Relaxed point defects in Mg4CdTe5 (P3m1)

Each is one defect in a periodic cell, named by the atoms that it adds and removes. Nearby atoms may have rearranged, and its site needn't be the most stable one. Unless it was free, the lattice is the bulk crystal's, which may come from another functional.

P in place of one Te atom (Cd8Mg32PTe39, atomic moments summing to 0.5 μB), loosely relaxed in r2SCAN+rVV10:
80
Lattice="9.1393 0 0 4.5697 7.9149 0 0 0 37.2344" pbc="T T T"
Mg 0.035 0.022 0.045
Mg 4.6 0.024 0.035
Mg 2.318 3.976 0.034
Mg 6.883 3.977 0.045
Te 11.457 6.618 0.95
Te 4.601 2.66 0.973
Te 9.177 2.664 0.961
Te 6.894 6.619 0.962
Mg 4.574 2.633 3.784
Mg 9.151 2.644 3.767
Mg 6.873 6.589 3.769
Mg 11.431 6.59 3.752
Te 4.576 7.909 4.649
Te 2.288 3.962 4.704
Te 6.86 3.952 4.684
Te 9.155 7.903 4.703
Mg 0.067 0.041 7.443
Mg 4.642 0.028 7.515
Mg 2.339 4.008 7.516
Mg 6.913 3.991 7.488
Te 4.628 2.676 8.375
Te 9.2 2.666 8.375
Te 6.91 6.637 8.367
Te 11.525 6.656 8.456
Mg 9.1 2.391 11.186
Mg 4.551 2.608 11.171
Mg 6.626 6.651 11.172
Mg 11.575 6.655 11.305
Te 6.856 3.94 11.978
Te 11.378 3.928 11.996
P 4.584 7.905 11.953
Te 9.107 7.857 11.993
Mg 13.588 7.867 14.473
Mg 6.847 3.964 14.747
Mg 4.515 0.005 14.764
Mg 11.389 3.926 14.765
Te 9.11 2.562 15.598
Te 6.76 6.629 15.591
Te 11.379 6.582 15.636
Te 4.561 2.647 15.665
Cd 9.06 2.559 18.42
Cd 6.75 6.556 18.414
Cd 4.503 2.593 18.474
Cd 11.353 6.548 18.451
Te 6.818 3.936 19.462
Te 11.357 3.92 19.463
Te 9.074 7.873 19.46
Te 13.647 7.878 19.493
Mg 9.115 0.001 22.288
Mg 6.835 3.961 22.263
Mg 11.398 3.957 22.263
Mg 9.113 7.911 22.262
Te 4.552 2.641 23.154
Te 9.12 2.644 23.172
Te 6.836 6.599 23.173
Te 11.401 6.597 23.168
Cd 4.519 2.607 25.991
Cd 9.089 2.609 26.007
Cd 6.805 6.564 26.007
Cd 11.371 6.564 26.002
Te 6.819 3.94 27.019
Te 11.394 3.941 27.018
Te 9.107 7.902 27.019
Te 13.674 7.898 27.019
Mg 0.018 0.018 29.822
Mg 4.588 0.019 29.823
Mg 2.302 3.976 29.822
Mg 6.872 3.975 29.822
Te 4.59 2.66 30.737
Te 9.16 2.66 30.738
Te 6.876 6.616 30.739
Te 11.446 6.617 30.739
Mg 4.573 2.631 33.541
Mg 9.14 2.629 33.545
Mg 6.856 6.588 33.545
Mg 11.427 6.589 33.545
Te 2.285 3.946 34.463
Te 6.853 3.946 34.472
Te 4.569 7.904 34.472
Te 9.138 7.906 34.464

P in place of one Te atom (Cd18Mg72PTe89, charge -1), relaxed in r2SCAN+rVV10:
180
Lattice="13.709 0 0 6.8545 11.8723 0 0 0 37.2344" pbc="T T T"
Te 4.579 2.646 0.867
Te 9.149 2.648 0.866
Te 13.718 2.648 0.867
Te 6.865 6.602 0.865
Te 11.433 6.603 0.865
Te 16.006 6.604 0.865
Te 9.15 10.56 0.866
Te 13.72 10.563 0.866
Te 18.287 10.562 0.865
Mg 4.56 2.63 3.652
Mg 9.13 2.63 3.653
Mg 13.701 2.631 3.652
Mg 6.844 6.588 3.652
Mg 11.413 6.587 3.652
Mg 15.985 6.588 3.652
Mg 9.131 10.545 3.651
Mg 13.7 10.545 3.653
Mg 18.27 10.545 3.651
Te 6.844 3.949 4.576
Te 11.415 3.948 4.578
Te 15.985 3.95 4.579
Te 9.129 7.907 4.577
Te 13.699 7.906 4.577
Te 18.269 7.908 4.578
Te 11.415 11.865 4.578
Te 15.986 11.863 4.578
Te 20.555 11.865 4.575
Mg 0.012 0.011 7.366
Mg 4.58 0.01 7.37
Mg 9.153 0.008 7.369
Mg 2.296 3.967 7.37
Mg 6.866 3.967 7.368
Mg 11.436 3.967 7.369
Mg 4.581 7.926 7.369
Mg 9.15 7.926 7.369
Mg 13.721 7.925 7.369
Te 4.582 2.648 8.285
Te 9.15 2.647 8.281
Te 13.72 2.647 8.285
Te 6.865 6.606 8.282
Te 11.435 6.606 8.282
Te 16.006 6.606 8.284
Te 9.149 10.564 8.285
Te 13.72 10.563 8.284
Te 18.294 10.564 8.286
Mg 4.557 2.627 11.081
Mg 9.128 2.628 11.078
Mg 13.697 2.627 11.083
Mg 6.844 6.585 11.079
Mg 11.414 6.587 11.079
Mg 15.984 6.585 11.081
Mg 9.129 10.544 11.082
Mg 13.7 10.542 11.081
Mg 18.269 10.543 11.083
Te 6.842 3.946 11.985
Te 11.411 3.949 11.986
Te 15.982 3.948 11.99
Te 9.128 7.904 11.985
Te 13.699 7.904 11.987
Te 18.269 7.904 11.986
Te 11.417 11.861 11.988
Te 15.984 11.863 11.986
Te 20.553 11.861 11.991
Mg 0.012 0.01 14.795
Mg 4.579 0.012 14.792
Mg 9.152 0.011 14.791
Mg 2.296 3.965 14.794
Mg 6.866 3.967 14.791
Mg 11.436 3.965 14.791
Mg 4.582 7.925 14.791
Mg 9.149 7.926 14.79
Mg 13.719 7.924 14.793
Te 4.582 2.649 15.681
Te 9.15 2.648 15.679
Te 13.721 2.647 15.678
Te 6.866 6.606 15.678
Te 11.432 6.604 15.673
Te 16.006 6.604 15.675
Te 9.151 10.563 15.678
Te 13.72 10.565 15.673
Te 18.291 10.563 15.675
Cd 4.544 2.617 18.529
Cd 9.122 2.617 18.527
Cd 13.688 2.614 18.526
Cd 6.834 6.58 18.526
Cd 11.397 6.573 18.521
Cd 15.983 6.572 18.522
Cd 9.115 10.536 18.525
Cd 13.689 10.545 18.52
Cd 18.265 10.537 18.522
Te 6.837 3.942 19.504
Te 11.409 3.943 19.513
Te 15.974 3.943 19.516
Te 9.124 7.902 19.512
Te 13.695 7.902 19.485
Te 18.264 7.905 19.513
Te 11.406 11.855 19.515
Te 15.984 11.855 19.512
Te 20.548 11.857 19.516
Mg 0.008 0.009 22.339
Mg 4.55 0.007 22.335
Mg 9.178 0.006 22.333
Mg 11.46 3.948 22.334
Mg 15.985 3.947 22.337
Mg 6.868 3.971 22.319
Mg 13.724 7.931 22.294
Mg 9.145 7.957 22.332
Mg 18.299 7.955 22.333
Te 11.438 6.609 23.15
Te 13.723 2.635 23.237
Te 4.586 2.653 23.187
Te 9.152 2.652 23.186
Te 6.868 6.608 23.186
Te 16.009 6.606 23.154
Te 9.139 10.573 23.236
Te 13.718 10.571 23.156
Te 18.298 10.571 23.236
Cd 4.535 2.615 26.042
Cd 9.147 2.612 26.042
Cd 6.838 6.612 26.042
Cd 11.401 6.582 25.989
Cd 15.987 6.58 25.994
Cd 13.696 10.552 25.995
Cd 13.694 2.311 26.125
Cd 8.85 10.703 26.125
Cd 18.542 10.702 26.132
Te 11.467 3.934 26.951
Te 15.938 3.934 26.96
Te 6.847 3.952 26.982
Te 13.699 7.908 26.977
Te 9.141 7.965 26.951
Te 18.255 7.962 26.96
Te 11.378 11.833 26.961
Te 16.024 11.828 26.962
P 20.554 11.867 27.04
Mg 0.009 0.007 29.515
Mg 4.57 0.007 29.738
Mg 9.165 0.004 29.738
Mg 11.455 3.964 29.728
Mg 15.994 3.961 29.737
Mg 9.158 7.945 29.728
Mg 18.29 7.94 29.737
Mg 6.872 3.973 29.764
Mg 13.725 7.93 29.763
Te 4.582 2.65 30.672
Te 9.162 2.649 30.669
Te 13.722 2.614 30.652
Te 6.872 6.617 30.668
Te 11.436 6.606 30.664
Te 16.011 6.603 30.671
Te 9.124 10.582 30.652
Te 13.721 10.572 30.672
Te 18.317 10.578 30.657
Mg 4.558 2.627 33.447
Mg 9.134 2.629 33.445
Mg 13.698 2.617 33.423
Mg 6.846 6.59 33.444
Mg 11.413 6.586 33.443
Mg 9.12 10.549 33.423
Mg 18.278 10.549 33.428
Mg 15.986 6.582 33.45
Mg 13.698 10.547 33.451
Te 6.845 3.948 34.381
Te 11.42 3.948 34.382
Te 15.978 3.941 34.386
Te 9.131 7.91 34.382
Te 13.7 7.905 34.387
Te 18.269 7.91 34.382
Te 11.408 11.861 34.385
Te 15.989 11.862 34.383
Te 20.555 11.863 34.394
Mg 0.01 0.009 37.168
Mg 4.578 0.007 37.166
Mg 9.15 0.01 37.164
Mg 2.293 3.964 37.166
Mg 6.863 3.964 37.163
Mg 11.435 3.964 37.163
Mg 4.582 7.924 37.164
Mg 9.149 7.924 37.163
Mg 13.718 7.923 37.169

Si in place of one Te atom (Cd8Mg32SiTe39), relaxed in r2SCAN+rVV10:
80
Lattice="9.1393 0 0 4.5697 7.9149 0 0 0 37.2344" pbc="T T T"
Mg 2.312 3.938 0.009
Te 4.621 2.645 0.893
Te 9.141 2.661 0.894
Te 6.875 6.629 0.901
Te 11.463 6.601 0.867
Mg 4.568 2.624 3.684
Mg 9.119 2.628 3.684
Mg 6.841 6.589 3.691
Mg 11.419 6.583 3.663
Te 11.41 3.941 4.585
Te 6.84 3.95 4.61
Te 9.132 7.895 4.594
Te 13.69 7.904 4.602
Mg 0.014 0.019 7.393
Mg 4.59 0.014 7.386
Mg 2.302 3.972 7.378
Mg 6.871 3.978 7.402
Te 4.587 2.655 8.3
Te 9.162 2.661 8.309
Te 6.874 6.622 8.307
Te 11.445 6.609 8.302
Mg 4.549 2.622 11.09
Mg 9.124 2.627 11.102
Mg 6.832 6.587 11.099
Mg 11.409 6.575 11.094
Te 6.829 3.943 12.003
Te 11.407 3.938 12.024
Te 9.123 7.896 12.005
Te 13.682 7.901 12.017
Mg 4.589 0.008 14.792
Mg 9.131 0.029 14.813
Mg 2.306 3.966 14.82
Mg 6.854 3.982 14.793
Te 4.594 2.64 15.709
Te 9.14 2.674 15.693
Te 6.862 6.628 15.677
Te 11.432 6.606 15.718
Cd 4.557 2.579 18.538
Cd 9.054 2.63 18.521
Cd 6.807 6.589 18.494
Cd 11.348 6.548 18.552
Te 2.265 3.898 19.492
Te 13.66 7.91 19.487
Te 6.807 3.99 19.554
Te 9.092 7.882 19.597
Mg 9.128 0.085 22.263
Mg 2.332 3.882 22.266
Mg 6.81 4.137 22.354
Mg 9.074 7.884 22.411
Te 9.098 2.743 23.123
Te 11.44 6.536 23.077
Te 4.631 2.622 23.224
Te 6.742 6.742 23.427
Cd 11.66 5.966 25.8
Cd 8.907 2.412 25.911
Cd 4.879 2.625 26.062
Cd 5.376 6.569 26.062
Te 6.931 4.366 26.946
Te 2.349 3.47 27.008
Te 5.653 0.06 27.147
Si 8.319 0.369 27.295
Mg 6.892 4.06 29.729
Mg 9.101 0.039 29.793
Mg 2.381 3.823 29.805
Mg 9.445 7.844 29.914
Te 6.956 6.739 30.577
Te 4.72 2.597 30.719
Te 9.146 2.706 30.699
Te 11.606 6.397 30.857
Mg 6.868 6.639 33.395
Mg 4.62 2.606 33.511
Mg 9.117 2.652 33.487
Mg 11.46 6.496 33.624
Te 0.015 0.004 34.401
Te 6.852 4.016 34.39
Te 9.163 7.874 34.414
Te 2.304 3.844 34.462
Mg 0.031 0.028 37.191
Mg 4.594 0.005 37.209
Mg 6.874 4.002 37.187

Si in place of one Te atom (Cd8Mg32SiTe39, charge +2), relaxed in r2SCAN+rVV10:
80
Lattice="9.1393 0 0 4.5697 7.9149 0 0 0 37.2344" pbc="T T T"
Mg 6.886 3.796 0.022
Mg 2.532 3.768 0.114
Mg 9.289 7.724 0.144
Te 9.266 2.381 0.669
Te 6.987 6.404 0.895
Te 11.574 6.394 0.944
Te 4.737 2.421 1.024
Mg 9.192 2.469 3.736
Mg 6.914 6.444 3.742
Mg 4.65 2.456 3.848
Mg 11.513 6.435 3.786
Te 2.325 3.779 4.56
Te 6.938 3.809 4.58
Te 9.205 7.717 4.602
Te 4.642 7.773 4.587
Mg 2.323 3.885 7.404
Mg 6.915 3.909 7.422
Mg 9.195 7.837 7.432
Mg 4.626 7.873 7.433
Te 4.623 2.583 8.246
Te 9.188 2.595 8.294
Te 6.902 6.548 8.288
Te 11.49 6.528 8.261
Mg 4.521 2.628 11.061
Mg 9.089 2.642 11.1
Mg 6.803 6.595 11.096
Mg 11.379 6.575 11.072
Te 9.074 0 11.965
Te 11.377 3.944 11.983
Te 6.79 3.955 11.969
Te 9.094 7.906 11.961
Mg 4.507 0.094 14.748
Mg 9.035 0.131 14.745
Mg 11.352 4.047 14.771
Mg 6.763 4.077 14.754
Te 6.759 6.736 15.618
Te 4.503 2.73 15.659
Te 9.043 2.767 15.67
Te 11.355 6.693 15.672
Cd 6.634 6.76 18.4
Cd 4.407 2.72 18.452
Cd 8.895 2.746 18.469
Cd 11.246 6.674 18.468
Te 11.255 4.028 19.448
Te 4.398 0.087 19.478
Te 8.948 0.139 19.544
Te 6.651 4.162 19.47
Mg 4.454 0.091 22.218
Mg 11.42 4.102 22.169
Mg 6.691 4.436 22.2
Mg 9.065 0.348 22.288
Te 4.595 2.769 23.03
Te 8.97 3.065 23.078
Te 11.392 6.724 23.118
Te 6.701 7.006 23.439
Cd 8.24 3.025 25.727
Cd 10.761 6.003 25.691
Cd 4.75 2.668 25.761
Cd 6.586 7.473 26.31
Te 4.841 0.095 27.036
Te 2.377 3.601 27.017
Te 6.401 4.661 27.014
Si 9.737 1.615 27.187
Mg 6.876 3.81 29.606
Te 9.224 2.132 29.749
Mg 2.464 3.716 29.844
Mg 9.305 7.8 29.807
Te 7.116 6.353 30.745
Te 4.738 2.471 30.806
Te 11.459 6.31 30.801
Mg 4.709 7.624 31.155
Mg 7.159 6.341 33.533
Mg 4.728 2.367 33.584
Mg 11.42 6.306 33.599
Te 4.713 7.668 34.158
Te 6.959 3.749 34.426
Te 2.502 3.722 34.527
Te 9.284 7.716 34.581
Mg 9.287 2.434 34.973
Mg 4.699 7.567 37.192

Si in place of one Te atom (Cd8Mg32SiTe39, charge +1, atomic moments summing to 0.4 μB), relaxed in r2SCAN+rVV10:
80
Lattice="9.1393 0 0 4.5697 7.9149 0 0 0 37.2344" pbc="T T T"
Mg 2.312 3.94 0.015
Te 11.464 6.599 0.841
Te 4.621 2.64 0.854
Te 9.148 2.661 0.874
Te 6.883 6.624 0.885
Mg 4.571 2.626 3.676
Mg 9.125 2.633 3.689
Mg 6.848 6.592 3.698
Mg 11.423 6.585 3.666
Te 2.278 3.944 4.565
Te 6.84 3.951 4.589
Te 9.139 7.901 4.577
Te 13.695 7.906 4.583
Mg 0.013 0.02 7.386
Mg 4.591 0.015 7.382
Mg 2.302 3.972 7.372
Mg 6.871 3.978 7.391
Te 4.587 2.657 8.289
Te 9.16 2.661 8.298
Te 6.873 6.622 8.295
Te 11.446 6.609 8.296
Mg 4.548 2.623 11.077
Mg 9.12 2.627 11.089
Mg 6.832 6.587 11.085
Mg 11.407 6.573 11.085
Te 6.826 3.944 12.006
Te 11.406 3.935 12.026
Te 9.121 7.897 12.006
Te 13.681 7.9 12.016
Mg 4.586 0.011 14.78
Mg 9.129 0.029 14.796
Mg 2.306 3.967 14.807
Mg 6.847 3.981 14.781
Te 4.59 2.638 15.737
Te 9.137 2.675 15.696
Te 6.859 6.628 15.686
Te 11.429 6.608 15.731
Cd 4.542 2.562 18.541
Cd 9.04 2.624 18.493
Cd 11.337 6.542 18.533
Cd 6.792 6.574 18.475
Te 11.385 3.892 19.51
Te 13.65 7.907 19.497
Te 6.798 3.982 19.573
Te 9.077 7.859 19.625
Mg 9.121 0.071 22.235
Mg 2.295 3.862 22.251
Mg 6.788 4.134 22.337
Mg 9.057 7.869 22.402
Te 11.439 6.519 23.102
Te 4.607 2.612 23.212
Te 9.062 2.717 23.194
Te 6.706 6.735 23.475
Cd 11.577 5.904 25.787
Cd 4.864 2.615 25.993
Cd 8.951 2.659 25.975
Cd 5.375 6.565 26.058
Te 6.856 4.364 27.009
Te 5.662 0.075 27.148
Te 2.377 3.463 27.072
Si 8.265 0.451 27.163
Mg 6.853 4.061 29.791
Mg 9.142 0.06 29.871
Mg 2.388 3.826 29.865
Mg 9.445 7.872 29.964
Te 6.967 6.744 30.553
Te 4.707 2.601 30.749
Te 9.129 2.708 30.666
Te 11.634 6.426 30.818
Mg 6.875 6.633 33.423
Mg 9.115 2.634 33.519
Mg 4.622 2.6 33.571
Mg 11.486 6.508 33.646
Te 2.298 3.853 34.424
Te 6.861 4.012 34.373
Te 4.602 7.914 34.393
Te 9.175 7.857 34.383
Mg 0.038 0.025 37.223
Mg 6.881 3.999 37.206
Mg 9.166 7.911 37.217

Si in place of one Te atom (Cd8Mg32SiTe39, charge -2), relaxed in r2SCAN+rVV10:
80
Lattice="9.1393 0 0 4.5697 7.9149 0 0 0 37.2344" pbc="T T T"
Mg 0.022 0.006 0.061
Mg 4.582 0.002 0.087
Mg 2.292 3.964 0.085
Mg 6.889 3.97 0.068
Te 9.16 2.637 0.932
Te 4.599 2.656 0.896
Te 6.87 6.605 0.929
Te 11.45 6.609 0.908
Mg 9.126 2.519 3.824
Mg 4.571 2.635 3.769
Mg 6.756 6.623 3.819
Mg 11.499 6.629 3.791
Te 11.405 3.945 4.548
Te 9.127 7.892 4.537
Te 6.853 3.943 4.6
Te 13.689 7.888 4.776
Mg 2.293 3.962 7.406
Mg 9.15 7.913 7.395
Mg 6.873 3.961 7.454
Te 4.578 2.637 8.293
Te 9.164 2.685 8.272
Te 6.915 6.587 8.269
Te 11.389 6.576 8.262
Mg 4.574 7.909 9.05
Mg 4.551 2.617 11.122
Mg 11.512 6.638 11.138
Mg 9.138 2.474 11.155
Mg 6.734 6.656 11.151
Si 13.68 7.875 11.675
Te 6.853 3.943 11.927
Te 11.395 3.946 11.983
Te 9.127 7.881 11.998
Mg 0.008 -0.001 14.194
Mg 4.592 0.007 14.726
Mg 6.907 3.99 14.665
Mg 11.431 3.981 14.713
Te 9.166 2.574 15.574
Te 11.497 6.642 15.604
Te 6.817 6.653 15.582
Te 4.609 2.672 15.656
Cd 9.1 2.594 18.34
Cd 6.804 6.567 18.347
Cd 4.536 2.609 18.426
Cd 11.413 6.577 18.368
Te 6.853 3.952 19.473
Te 11.392 3.951 19.468
Te 9.124 7.884 19.467
Te 13.702 7.908 19.49
Mg 4.576 0.015 22.215
Mg 9.149 0.021 22.234
Mg 6.868 3.979 22.22
Mg 11.428 3.976 22.215
Te 4.581 2.659 23.17
Te 9.15 2.662 23.191
Te 6.866 6.616 23.189
Te 11.433 6.615 23.18
Cd 4.526 2.608 25.979
Cd 9.095 2.606 26
Cd 6.808 6.565 25.999
Cd 11.376 6.563 25.989
Te 6.825 3.941 27.043
Te 11.401 3.941 27.042
Te 9.113 7.903 27.04
Te 13.679 7.897 27.046
Mg 0.016 0.012 29.842
Mg 4.591 0.017 29.834
Mg 2.307 3.973 29.836
Mg 6.87 3.97 29.837
Te 9.162 2.656 30.74
Te 6.879 6.613 30.741
Te 4.591 2.654 30.757
Te 11.443 6.611 30.755
Mg 4.565 2.624 33.583
Mg 9.14 2.624 33.562
Mg 6.856 6.581 33.563
Mg 11.416 6.58 33.581
Te 6.853 3.94 34.448
Te 4.566 7.897 34.441
Te 2.275 3.939 34.462
Te 9.129 7.897 34.464

Si in place of one Te atom (Cd18Mg72SiTe89, charge -1, atomic moments summing to 0.5 μB), relaxed in r2SCAN+rVV10:
180
Lattice="13.709 0 0 6.8545 11.8723 0 0 0 37.2344" pbc="T T T"
Te 4.582 2.644 0.87
Te 9.149 2.647 0.866
Te 13.723 2.653 0.864
Te 6.867 6.6 0.865
Te 11.443 6.606 0.866
Te 16.007 6.609 0.867
Te 9.16 10.559 0.863
Te 13.727 10.558 0.867
Te 18.294 10.562 0.856
Mg 13.708 2.636 3.65
Mg 9.14 10.549 3.649
Mg 18.278 10.551 3.643
Mg 4.566 2.635 3.655
Mg 9.136 2.634 3.653
Mg 6.852 6.59 3.651
Mg 11.421 6.592 3.652
Mg 15.993 6.593 3.653
Mg 13.709 10.548 3.653
Te 6.851 3.953 4.576
Te 11.423 3.953 4.574
Te 15.99 3.955 4.578
Te 4.57 7.915 4.571
Te 9.135 7.911 4.573
Te 13.706 7.909 4.575
Te 6.854 11.869 4.568
Te 11.423 11.868 4.575
Te 15.995 11.867 4.573
Mg 0.013 0.009 7.359
Mg 4.58 0.007 7.365
Mg 9.154 0.007 7.364
Mg 2.295 3.965 7.368
Mg 6.865 3.965 7.366
Mg 11.435 3.965 7.365
Mg 4.58 7.926 7.362
Mg 9.149 7.923 7.364
Mg 13.72 7.922 7.364
Te 4.581 2.645 8.279
Te 9.15 2.646 8.276
Te 13.719 2.646 8.279
Te 6.863 6.605 8.275
Te 11.435 6.605 8.275
Te 16.006 6.605 8.275
Te 9.149 10.561 8.277
Te 13.721 10.561 8.273
Te 18.295 10.563 8.276
Mg 4.563 2.631 11.073
Mg 9.133 2.633 11.07
Mg 13.704 2.638 11.074
Mg 6.849 6.59 11.07
Mg 11.42 6.592 11.069
Mg 15.99 6.593 11.07
Mg 9.137 10.547 11.073
Mg 13.708 10.546 11.068
Mg 18.277 10.55 11.072
Te 6.847 3.952 11.975
Te 11.416 3.954 11.976
Te 15.99 3.957 11.979
Te 9.135 7.907 11.976
Te 13.706 7.91 11.976
Te 18.274 7.91 11.976
Te 6.854 11.871 11.974
Te 11.425 11.863 11.976
Te 15.99 11.867 11.975
Mg 0.017 0.012 14.778
Mg 4.585 0.01 14.778
Mg 9.154 0.008 14.778
Mg 2.298 3.967 14.781
Mg 6.866 3.966 14.777
Mg 11.438 3.968 14.779
Mg 4.584 7.926 14.778
Mg 9.153 7.925 14.778
Mg 13.723 7.925 14.778
Te 4.582 2.647 15.668
Te 9.153 2.647 15.658
Te 13.723 2.65 15.664
Te 6.868 6.604 15.659
Te 11.439 6.608 15.664
Te 16.009 6.607 15.664
Te 9.157 10.563 15.66
Te 13.723 10.562 15.665
Te 18.296 10.564 15.661
Cd 4.55 2.615 18.514
Cd 9.125 2.627 18.501
Cd 13.705 2.639 18.509
Cd 6.845 6.575 18.501
Cd 11.416 6.587 18.508
Cd 15.989 6.583 18.505
Cd 9.141 10.54 18.504
Cd 13.699 10.542 18.507
Cd 18.273 10.544 18.506
Te 6.843 3.943 19.497
Te 11.413 3.951 19.487
Te 15.991 3.956 19.51
Te 4.569 7.905 19.485
Te 9.13 7.903 19.488
Te 13.709 7.907 19.495
Te 6.86 11.87 19.463
Te 11.423 11.856 19.514
Te 15.988 11.865 19.486
Mg 0.042 0.031 22.277
Mg 4.568 0.002 22.338
Mg 9.159 0.029 22.299
Mg 2.288 3.959 22.331
Mg 6.867 3.965 22.309
Mg 11.452 3.959 22.3
Mg 4.603 7.918 22.296
Mg 9.147 7.946 22.301
Mg 13.744 7.938 22.306
Te 11.446 6.615 23.131
Te 18.309 10.571 23.092
Te 4.584 2.647 23.189
Te 13.714 2.649 23.201
Te 9.158 2.66 23.185
Te 6.881 6.6 23.186
Te 16.025 6.609 23.173
Te 9.14 10.559 23.209
Te 13.735 10.577 23.176
Cd 18.652 10.735 25.908
Cd 4.477 2.575 26.047
Cd 9.127 2.612 26.042
Cd 6.835 6.567 26.043
Cd 11.467 6.613 25.962
Cd 16.044 6.572 26.024
Cd 13.713 10.6 26.028
Cd 13.509 2.316 26.084
Cd 8.733 10.513 26.091
Te 15.871 3.91 26.932
Te 18.306 8.023 26.931
Te 11.305 11.774 26.931
Te 16.117 11.817 26.929
Te 6.796 3.903 26.977
Te 11.4 3.997 26.97
Te 9.162 7.858 26.974
Te 13.747 7.934 26.969
Si 0.036 0.034 27.152
Mg 0.096 0.049 29.723
Mg 4.589 0.003 29.711
Mg 9.208 0.009 29.715
Mg 2.297 3.972 29.714
Mg 11.46 3.97 29.748
Mg 4.611 7.966 29.717
Mg 6.874 3.965 29.76
Mg 9.167 7.936 29.752
Mg 13.741 7.933 29.756
Te 16.043 6.618 30.645
Te 13.754 10.585 30.643
Te 4.582 2.644 30.657
Te 9.167 2.647 30.662
Te 13.739 2.686 30.719
Te 6.875 6.611 30.662
Te 11.453 6.611 30.671
Te 9.2 10.551 30.72
Te 18.34 10.587 30.677
Mg 4.57 2.633 33.438
Mg 9.145 2.632 33.444
Mg 6.857 6.593 33.444
Mg 11.432 6.595 33.448
Mg 16.005 6.595 33.43
Mg 13.719 10.555 33.429
Mg 13.715 2.649 33.479
Mg 9.155 10.546 33.479
Mg 18.291 10.555 33.451
Te 0.011 0.002 34.399
Te 4.589 0.001 34.389
Te 2.301 3.965 34.391
Te 6.857 3.951 34.377
Te 11.419 3.961 34.393
Te 4.575 7.912 34.382
Te 9.142 7.901 34.393
Te 13.722 7.916 34.374
Te 15.999 11.869 34.384
Mg 0.019 0.011 37.175
Mg 4.591 0.008 37.17
Mg 9.152 0.01 37.166
Mg 2.303 3.971 37.172
Mg 6.864 3.963 37.162
Mg 11.433 3.968 37.172
Mg 4.585 7.921 37.165
Mg 9.153 7.918 37.172
Mg 13.725 7.924 37.16

Na in place of one Mg atom (Cd8Mg31NaTe40, charge +1), loosely relaxed in r2SCAN+rVV10:
80
Lattice="9.1393 0 0 4.5697 7.9149 0 0 0 37.2344" pbc="T T T"
Te 9.211 2.734 0.938
Te 4.538 2.797 0.885
Te 6.856 6.613 0.919
Te 11.404 6.82 0.875
Mg 10.992 7.219 3.525
Mg 4.586 2.818 3.625
Mg 6.969 6.006 3.595
Na 9.686 1.913 3.752
Te 7.106 3.414 4.609
Te 4.022 0.231 4.663
Te 11.747 4.701 4.776
Te 4.459 6.798 4.894
Mg 6.938 3.813 7.362
Mg 4.453 0.154 7.472
Mg 11.469 4.172 7.652
Mg 4.639 7.686 7.711
Te 9.299 2.52 8.18
Te 4.58 2.764 8.392
Te 6.993 6.42 8.367
Te 11.3 6.805 8.467
Mg 9.191 2.556 11.054
Mg 4.554 2.663 11.21
Mg 6.89 6.478 11.193
Mg 11.348 6.642 11.28
Te 6.918 3.837 12.022
Te 11.379 3.969 12.014
Te 4.6 7.845 11.981
Te 4.487 0.035 12.084
Mg 6.914 3.937 14.842
Mg 11.422 3.99 14.837
Mg 4.619 7.908 14.812
Mg 4.57 0.05 14.892
Te 9.188 2.617 15.713
Te 4.585 2.701 15.7
Te 6.887 6.579 15.702
Te 11.448 6.637 15.678
Cd 4.534 2.628 18.542
Cd 6.822 6.553 18.546
Cd 11.396 6.573 18.525
Cd 9.114 2.592 18.555
Te 6.846 3.931 19.534
Te 11.403 3.955 19.525
Te 4.557 7.884 19.537
Te 9.123 7.909 19.503
Mg 0.017 0.012 22.329
Mg 4.581 0.023 22.302
Mg 6.871 3.969 22.326
Mg 11.437 3.984 22.32
Te 4.582 2.661 23.187
Te 9.161 2.655 23.19
Te 6.878 6.612 23.187
Te 11.435 6.624 23.189
Cd 4.515 2.616 26.008
Cd 9.091 2.61 26.011
Cd 6.807 6.566 26.01
Cd 11.369 6.573 26.01
Te 6.822 3.942 27.011
Te 11.389 3.952 27.015
Te 9.102 7.91 27.012
Te 13.678 7.9 27.009
Mg 4.564 0.048 29.792
Mg 9.151 0.031 29.792
Mg 6.868 3.981 29.794
Mg 11.424 4.007 29.796
Te 4.571 2.689 30.703
Te 9.158 2.67 30.71
Te 6.866 6.622 30.703
Te 11.423 6.652 30.702
Mg 9.138 2.648 33.487
Mg 4.522 2.687 33.476
Mg 6.832 6.585 33.474
Mg 11.379 6.658 33.473
Te 4.508 0.048 34.416
Te 6.836 3.943 34.407
Te 11.388 4.03 34.417
Te 13.695 7.914 34.408
Mg 4.503 0.14 37.172
Mg 9.189 0.16 37.161
Mg 6.924 3.97 37.166
Mg 11.377 4.11 37.179
